Relaxed structures from a DFT study of P on N's site next to a vacancy of N in GaN (P63mc)

They can include metastable forms and reference structures, such as a clean host or a free molecule. Learned potentials proposed many of the starting structures, and made any amorphous part.

A periodic cell (Ga150N148P, charge +1), relaxed in r2SCAN:
299
Lattice="15.919 0 0 -7.9595 13.7863 0 0 0 15.5531" pbc="T T T"
Ga -0.001 1.823 0.002
Ga 3.184 1.826 0.004
Ga 6.373 1.833 -0.001
Ga 9.55 1.849 -0.001
Ga 12.739 1.846 0.003
Ga 1.607 4.524 0.011
Ga -1.615 4.551 0.005
Ga 4.781 4.573 0.006
Ga 7.959 4.601 0.002
Ga 11.139 4.599 -0.001
Ga -3.183 7.354 0.004
Ga 6.367 7.359 0.011
Ga 9.546 7.354 0.001
Ga -4.82 10.113 0.002
Ga 4.729 10.12 0.012
Ga 7.932 10.116 0.005
Ga -6.373 12.865 0.002
Ga -3.208 12.902 0.003
Ga 0.012 12.851 0.004
Ga 3.218 12.934 0.006
Ga 6.377 12.87 0.006
Ga -0.01 7.13 0.09
Ga 3.173 7.241 0.058
Ga -1.742 10.218 0.079
Ga 1.959 10.204 0.073
N 0.001 1.833 1.954
N 3.184 1.834 1.955
N 6.368 1.837 1.951
N 9.553 1.842 1.952
N 12.739 1.84 1.954
N -1.595 4.585 1.958
N 1.598 4.582 1.96
N 4.776 4.594 1.954
N 7.958 4.597 1.954
N 11.143 4.596 1.952
N 0.001 7.303 2.017
N -3.182 7.353 1.957
N 3.183 7.354 1.971
N 6.367 7.353 1.958
N 9.548 7.354 1.953
N -4.785 10.11 1.955
N -1.62 10.129 2.01
N 1.658 10.127 2.004
N 4.781 10.109 1.966
N 7.954 10.11 1.954
N -6.37 12.866 1.954
N -3.188 12.873 1.956
N 0.007 12.861 1.957
N 3.196 12.882 1.957
N 6.37 12.867 1.956
Ga 1.592 0.915 2.596
Ga 4.776 0.921 2.598
Ga 7.963 0.921 2.589
Ga 11.146 0.932 2.599
Ga 14.327 0.92 2.597
Ga -0.004 3.667 2.599
Ga 3.189 3.665 2.603
Ga 6.373 3.672 2.595
Ga 9.551 3.679 2.594
Ga 12.73 3.673 2.598
Ga -1.613 6.414 2.624
Ga 1.594 6.406 2.636
Ga 4.794 6.423 2.608
Ga 7.963 6.432 2.597
Ga 11.139 6.433 2.591
Ga -3.203 9.186 2.616
Ga 0.011 9.191 2.556
Ga 6.376 9.189 2.601
Ga 9.546 9.19 2.595
Ga -4.778 11.949 2.595
Ga 7.961 11.949 2.598
Ga -1.595 11.969 2.618
Ga 1.606 11.971 2.615
Ga 4.78 11.958 2.6
Ga 3.212 9.188 2.652
N 1.593 0.918 4.548
N 4.777 0.921 4.548
N 7.961 0.924 4.541
N 11.144 0.924 4.548
N 14.327 0.919 4.547
N 0 3.673 4.548
N 6.368 3.676 4.546
N 9.55 3.678 4.545
N 12.732 3.676 4.548
N 7.959 6.433 4.548
N 11.138 6.432 4.543
N 0.007 9.191 4.524
N 9.548 9.19 4.546
N -4.777 11.949 4.546
N 4.778 11.948 4.549
N 7.96 11.947 4.548
N 3.187 3.673 4.551
N -1.6 6.427 4.565
N 1.602 6.425 4.57
N 4.78 6.43 4.551
N -3.191 9.187 4.56
N 3.196 9.182 4.582
N 6.369 9.189 4.551
N -1.592 11.958 4.56
N 1.596 11.956 4.559
Ga 0.001 1.834 5.188
Ga 3.184 1.834 5.189
Ga 6.369 1.838 5.186
Ga 9.551 1.842 5.186
Ga 12.736 1.84 5.188
Ga -1.594 4.587 5.191
Ga 1.593 4.581 5.194
Ga 4.779 4.589 5.191
Ga 7.96 4.595 5.187
Ga 11.141 4.596 5.186
Ga -3.194 7.349 5.19
Ga 3.193 7.342 5.203
Ga -0.002 7.354 5.176
Ga 6.372 7.352 5.191
Ga 9.551 7.353 5.187
Ga -4.782 10.113 5.187
Ga -1.59 10.11 5.171
Ga 1.591 10.112 5.181
Ga 4.788 10.115 5.198
Ga 7.962 10.111 5.189
Ga -6.367 12.867 5.187
Ga -3.189 12.871 5.188
Ga 0.001 12.878 5.186
Ga 3.19 12.875 5.187
Ga 6.371 12.869 5.187
N 0.001 1.836 7.139
N 3.183 1.837 7.14
N 6.367 1.839 7.138
N 9.55 1.841 7.138
N 12.736 1.839 7.139
N -1.592 4.588 7.138
N 1.592 4.586 7.141
N 4.776 4.594 7.143
N 7.958 4.596 7.14
N 11.142 4.596 7.138
N -3.192 7.35 7.135
N 0 7.35 7.132
N 3.191 7.347 7.147
N 6.367 7.353 7.143
N 9.549 7.353 7.139
N -4.783 10.113 7.136
N -1.595 10.111 7.127
N 1.594 10.112 7.137
N 4.783 10.114 7.146
N 7.959 10.111 7.14
N -6.369 12.867 7.139
N -3.19 12.871 7.136
N -0.001 12.876 7.132
N 3.191 12.874 7.136
N 6.37 12.869 7.139
Ga 1.592 0.918 7.777
Ga 4.776 0.92 7.777
Ga 7.959 0.924 7.778
Ga 11.143 0.926 7.776
Ga 14.327 0.921 7.776
Ga -0.002 3.671 7.778
Ga 3.186 3.672 7.78
Ga 6.369 3.675 7.779
Ga 9.551 3.678 7.777
Ga 12.732 3.676 7.777
Ga -1.602 6.427 7.758
Ga 1.594 6.424 7.759
Ga 4.782 6.428 7.782
Ga 7.961 6.433 7.779
Ga 11.139 6.432 7.779
Ga -3.193 9.189 7.758
Ga -0.005 9.19 7.756
Ga 3.191 9.189 7.758
Ga 6.374 9.19 7.777
Ga 9.55 9.191 7.779
Ga -4.778 11.949 7.777
Ga 7.961 11.949 7.778
Ga -1.594 11.956 7.757
Ga 1.592 11.963 7.753
Ga 4.779 11.956 7.774
N 1.591 0.918 9.73
N 4.776 0.922 9.73
N 7.959 0.923 9.731
N 11.143 0.926 9.728
N 14.327 0.92 9.729
N -0.001 3.675 9.73
N 3.186 3.674 9.733
N 6.367 3.677 9.733
N 9.549 3.679 9.73
N 12.731 3.677 9.729
N -1.608 6.423 9.706
N 1.602 6.421 9.711
N 4.777 6.432 9.74
N 7.957 6.435 9.733
N 11.139 6.434 9.732
N -3.201 9.185 9.707
N -0.005 9.189 9.716
N 3.197 9.186 9.718
N 6.371 9.19 9.734
N 9.546 9.191 9.732
N -4.777 11.948 9.729
N 7.958 11.948 9.732
N -1.593 11.965 9.706
N 1.593 11.973 9.702
N 4.776 11.955 9.729
Ga -0.007 7.321 10.303
Ga 3.181 7.343 10.339
Ga -1.623 10.127 10.306
Ga 1.601 10.136 10.274
Ga 4.789 10.121 10.338
Ga 0 1.836 10.368
Ga 3.183 1.834 10.367
Ga 6.367 1.838 10.369
Ga 9.55 1.843 10.368
Ga 12.736 1.841 10.365
Ga -1.596 4.591 10.363
Ga 1.592 4.585 10.364
Ga 4.776 4.589 10.371
Ga 7.959 4.596 10.369
Ga 11.141 4.597 10.369
Ga -3.187 7.353 10.362
Ga 6.371 7.352 10.371
Ga 9.55 7.353 10.37
Ga -4.781 10.111 10.365
Ga 7.962 10.113 10.371
Ga -6.368 12.867 10.368
Ga -3.187 12.871 10.364
Ga -0.004 12.872 10.362
Ga 3.185 12.879 10.36
Ga 6.372 12.873 10.367
N -0.003 7.306 12.24
N -1.63 10.131 12.244
N 1.616 10.148 12.227
N 0.001 1.835 12.321
N 3.182 1.836 12.32
N 6.368 1.839 12.324
N 9.548 1.842 12.321
N 12.738 1.841 12.317
N -1.593 4.59 12.317
N 1.594 4.59 12.32
N 4.772 4.6 12.327
N 7.956 4.599 12.323
N 11.141 4.599 12.322
N -3.18 7.357 12.321
N 3.173 7.358 12.337
N 6.361 7.356 12.327
N 9.548 7.354 12.324
N -4.785 10.11 12.32
N 4.78 10.122 12.322
N 7.949 10.111 12.326
N -6.371 12.866 12.322
N -3.188 12.87 12.317
N 0.002 12.862 12.322
N 3.188 12.878 12.313
N 6.368 12.869 12.321
Ga -0.013 9.185 12.691
Ga 3.174 9.212 12.771
Ga 1.592 0.917 12.96
Ga 4.775 0.919 12.957
Ga 7.96 0.918 12.962
Ga 11.144 0.933 12.954
Ga 14.326 0.923 12.959
Ga -0.004 3.671 12.956
Ga 3.184 3.668 12.958
Ga 6.37 3.675 12.959
Ga 9.549 3.681 12.96
Ga 12.732 3.677 12.956
Ga -1.594 6.426 12.951
Ga 1.57 6.421 12.951
Ga 4.78 6.431 12.958
Ga 7.96 6.434 12.962
Ga 11.143 6.437 12.961
Ga -3.187 9.198 12.953
Ga 6.368 9.189 12.965
Ga 9.545 9.192 12.959
Ga -4.778 11.949 12.959
Ga -1.598 11.947 12.954
Ga 1.601 11.964 12.956
Ga 4.775 11.972 12.961
Ga 7.959 11.95 12.961
N 1.591 0.915 14.914
N 4.773 0.936 14.909
N 7.967 0.911 14.916
N 14.323 0.916 14.913
N 11.151 0.955 14.905
N -0.003 3.662 14.914
N 3.199 3.656 14.911
N 6.371 3.679 14.913
N 9.545 3.685 14.913
N 12.72 3.666 14.908
N -1.621 6.371 14.911
N 1.623 6.359 14.913
N 4.768 6.444 14.916
N 7.947 6.441 14.915
N 11.14 6.44 14.915
N -3.229 9.199 14.914
P 0.113 9.204 14.902
N 6.313 9.196 14.919
N 9.514 9.191 14.913
N 7.954 11.946 14.914
N -4.784 11.951 14.915
N -1.623 12.005 14.911
N 1.662 11.997 14.912
N 4.778 11.957 14.915

A periodic cell (Ga150N148P, charge -1), relaxed in r2SCAN:
299
Lattice="15.919 0 0 -7.9595 13.7863 0 0 0 15.5531" pbc="T T T"
Ga -0.001 1.803 0.006
Ga 3.186 1.815 0.004
Ga 12.73 1.815 0.004
Ga -1.617 4.507 0.034
Ga 1.614 4.507 0.034
Ga 4.772 4.586 0.001
Ga 11.144 4.586 0.001
Ga -3.18 7.336 0.003
Ga 3.177 7.336 0.003
Ga -1.736 10.174 0.015
Ga 1.733 10.174 0.015
Ga -0.002 7.1 0.106
N 6.365 1.837 1.948
N 9.551 1.837 1.948
N -4.787 10.105 1.948
N 4.784 10.105 1.948
N -3.193 12.868 1.944
N -0.001 12.867 1.936
N 3.19 12.868 1.944
N -0.001 1.818 1.963
N 3.181 1.825 1.959
N 12.735 1.825 1.959
N -1.596 4.557 1.988
N 1.593 4.557 1.988
N 4.772 4.588 1.959
N 7.958 4.592 1.954
N 11.144 4.588 1.959
N -3.189 7.346 1.965
N -0.001 7.302 2.03
N 3.186 7.346 1.965
N 6.367 7.345 1.95
N 9.549 7.345 1.95
N -1.617 10.117 1.961
N 1.614 10.117 1.961
N 7.958 10.102 1.952
N -6.371 12.857 1.951
N 6.368 12.857 1.951
Ga -0.001 9.18 2.55
Ga 1.591 0.906 2.597
Ga 4.775 0.916 2.59
Ga 7.958 0.92 2.579
Ga 11.141 0.916 2.59
Ga 14.325 0.906 2.597
Ga -0.001 3.652 2.62
Ga 3.19 3.659 2.611
Ga 6.366 3.675 2.593
Ga 9.55 3.675 2.593
Ga 12.726 3.659 2.611
Ga -1.614 6.403 2.614
Ga 1.611 6.403 2.614
Ga 4.777 6.428 2.595
Ga 7.958 6.43 2.593
Ga 11.139 6.428 2.595
Ga -3.201 9.18 2.593
Ga 3.198 9.18 2.593
Ga 6.37 9.182 2.592
Ga 9.547 9.182 2.592
Ga -4.779 11.941 2.585
Ga 4.776 11.941 2.585
Ga 7.958 11.939 2.591
Ga -1.596 11.958 2.581
Ga 1.593 11.958 2.581
N 4.773 0.927 4.542
N 7.958 0.932 4.532
N 11.143 0.927 4.542
N 6.366 3.681 4.547
N 9.55 3.681 4.547
N 4.777 6.432 4.549
N 7.958 6.435 4.549
N 11.139 6.432 4.549
N -3.197 9.186 4.539
N -0.001 9.199 4.514
N 3.194 9.186 4.539
N 6.369 9.187 4.545
N 9.547 9.187 4.545
N -4.78 11.948 4.538
N 4.777 11.948 4.538
N 7.958 11.945 4.545
N -1.597 11.966 4.526
N 1.594 11.966 4.526
N 1.591 0.916 4.55
N 14.325 0.916 4.55
N -0.001 3.671 4.57
N 3.185 3.675 4.562
N 12.731 3.675 4.562
N -1.602 6.425 4.559
N 1.599 6.425 4.559
Ga -1.603 10.121 5.14
Ga 1.6 10.121 5.14
Ga -0.001 1.833 5.196
Ga 3.181 1.839 5.191
Ga 6.366 1.844 5.181
Ga 9.55 1.844 5.181
Ga 12.735 1.839 5.191
Ga -1.594 4.595 5.205
Ga 1.591 4.595 5.205
Ga 4.775 4.599 5.195
Ga 7.958 4.598 5.188
Ga 11.141 4.599 5.195
Ga -3.187 7.349 5.19
Ga 3.184 7.349 5.19
Ga -0.001 7.355 5.161
Ga 6.365 7.351 5.192
Ga 9.551 7.351 5.192
Ga -4.782 10.111 5.18
Ga 4.779 10.111 5.18
Ga 7.958 10.107 5.186
Ga -6.37 12.865 5.185
Ga -3.192 12.875 5.172
Ga -0.001 12.88 5.161
Ga 3.189 12.875 5.172
Ga 6.367 12.865 5.185
N -0.001 1.841 7.145
N 3.175 1.851 7.141
N 6.363 1.851 7.133
N 9.553 1.851 7.133
N 12.741 1.851 7.141
N 4.771 4.606 7.147
N 7.958 4.603 7.142
N 11.145 4.606 7.147
N -3.178 7.354 7.138
N -0.001 7.38 7.107
N 3.175 7.354 7.138
N 6.361 7.353 7.146
N 9.555 7.353 7.146
N -4.786 10.116 7.128
N -1.623 10.143 7.078
N 1.62 10.143 7.078
N 4.783 10.116 7.128
N 7.958 10.11 7.137
N -6.372 12.87 7.136
N -3.2 12.889 7.119
N -0.001 12.892 7.106
N 3.197 12.889 7.119
N 6.369 12.87 7.136
N -1.588 4.613 7.154
N 1.585 4.613 7.154
Ga -0.001 9.246 7.669
Ga -1.598 11.977 7.733
Ga 1.595 11.977 7.733
Ga 1.589 0.922 7.781
Ga 4.769 0.934 7.774
Ga 7.958 0.936 7.77
Ga 11.147 0.934 7.774
Ga 14.327 0.922 7.781
Ga -0.001 3.682 7.79
Ga 3.175 3.691 7.787
Ga 6.363 3.688 7.782
Ga 9.553 3.688 7.782
Ga 12.741 3.691 7.787
Ga 4.761 6.444 7.796
Ga 7.958 6.44 7.787
Ga 11.155 6.444 7.796
Ga -1.571 6.46 7.796
Ga 1.568 6.46 7.796
Ga -3.188 9.195 7.751
Ga 3.185 9.195 7.751
Ga 6.366 9.193 7.779
Ga 9.551 9.193 7.78
Ga 7.958 11.948 7.777
Ga -4.777 11.953 7.771
Ga 4.774 11.953 7.771
N -0.001 9.354 9.556
N 1.59 0.917 9.731
N 4.765 0.947 9.723
N 11.151 0.947 9.723
N 14.326 0.917 9.731
N 7.958 0.95 9.721
N -0.001 3.673 9.734
N 3.169 3.696 9.734
N 6.36 3.695 9.733
N 9.556 3.695 9.733
N 12.747 3.696 9.734
N 7.958 6.445 9.74
N -3.193 9.189 9.695
N 3.19 9.189 9.695
N 6.365 9.192 9.729
N 9.551 9.192 9.729
N 7.958 11.945 9.728
N -4.776 11.95 9.722
N -1.607 12.023 9.673
N 1.604 12.023 9.673
N 4.773 11.95 9.722
N 4.746 6.449 9.75
N 11.17 6.449 9.75
N -1.54 6.471 9.75
N 1.537 6.471 9.75
Ga -1.623 10.179 10.256
Ga 1.62 10.179 10.256
Ga -0.001 12.892 10.343
Ga -0.001 1.837 10.373
Ga 3.172 1.855 10.371
Ga 6.361 1.855 10.366
Ga 9.555 1.855 10.366
Ga 12.744 1.855 10.371
Ga -1.574 4.621 10.384
Ga 1.571 4.621 10.384
Ga 4.76 4.608 10.378
Ga 7.958 4.605 10.372
Ga 11.156 4.608 10.378
Ga -3.131 7.36 10.404
Ga 3.128 7.36 10.404
Ga 6.351 7.354 10.378
Ga 9.565 7.354 10.378
Ga -0.001 7.551 10.418
Ga -4.769 10.107 10.363
Ga 4.767 10.107 10.363
Ga 7.958 10.105 10.368
Ga -6.368 12.864 10.367
Ga -3.195 12.894 10.358
Ga 3.192 12.894 10.358
Ga 6.365 12.864 10.367
N -1.647 10.177 12.19
N 1.644 10.177 12.19
N -0.001 1.785 12.323
N 3.183 1.817 12.32
N 6.364 1.848 12.319
N 9.552 1.848 12.319
N 12.733 1.817 12.32
N -1.598 4.511 12.321
N 1.595 4.511 12.321
N 4.764 4.594 12.329
N 7.958 4.598 12.323
N 11.152 4.594 12.329
N 6.334 7.337 12.33
N 9.582 7.337 12.33
N -4.765 10.085 12.314
N 4.762 10.085 12.314
N 7.958 10.09 12.319
N -6.366 12.841 12.319
N 6.363 12.841 12.319
N -3.191 12.876 12.309
N -0.001 12.883 12.301
N 3.188 12.876 12.309
N -3.037 7.313 12.362
N 3.034 7.313 12.362
Ga -0.001 9.076 12.383
Ga -3.135 9.175 12.937
Ga 3.132 9.175 12.937
Ga -4.765 11.927 12.948
Ga -1.591 11.946 12.931
Ga 1.588 11.946 12.931
Ga 4.762 11.927 12.948
Ga 1.597 0.892 12.959
Ga 4.776 0.917 12.954
Ga 7.958 0.927 12.951
Ga 11.14 0.917 12.954
Ga 14.319 0.892 12.959
Ga -0.001 3.619 12.962
Ga 3.184 3.654 12.964
Ga 6.362 3.687 12.962
Ga 9.554 3.687 12.962
Ga 12.733 3.654 12.964
Ga -1.323 6.33 13.044
Ga 1.32 6.331 13.044
Ga 4.695 6.434 12.965
Ga 7.958 6.435 12.959
Ga 11.221 6.434 12.965
Ga 6.356 9.178 12.955
Ga 9.56 9.178 12.955
Ga 7.958 11.928 12.955
P -0.001 9.088 14.676
N 1.594 0.898 14.915
N 4.775 0.924 14.907
N 7.958 0.919 14.906
N 11.141 0.924 14.907
N 14.322 0.898 14.915
N -0.001 3.63 14.929
N 3.204 3.633 14.919
N 12.713 3.633 14.919
N 6.368 3.674 14.915
N 9.548 3.674 14.915
N 4.773 6.422 14.918
N 7.958 6.426 14.912
N 11.143 6.422 14.918
N -3.255 9.178 14.902
N 3.252 9.178 14.902
N 6.385 9.177 14.908
N 9.531 9.177 14.908
N -4.783 11.94 14.906
N 4.78 11.94 14.906
N 7.958 11.934 14.911
N -1.625 11.991 14.894
N 1.622 11.991 14.894
N -1.645 6.318 15.005
N 1.642 6.318 15.005
Ga 6.367 1.836 15.546
Ga 9.549 1.836 15.546
Ga 6.364 7.34 15.545
Ga 9.552 7.34 15.545
Ga -4.814 10.1 15.543
Ga 4.811 10.1 15.543
Ga -6.372 12.852 15.549
Ga -3.205 12.886 15.541
Ga -0.001 12.859 15.532
Ga 3.202 12.886 15.541
Ga 6.369 12.852 15.549
Ga 7.958 4.592 15.551
Ga 7.958 10.097 15.55
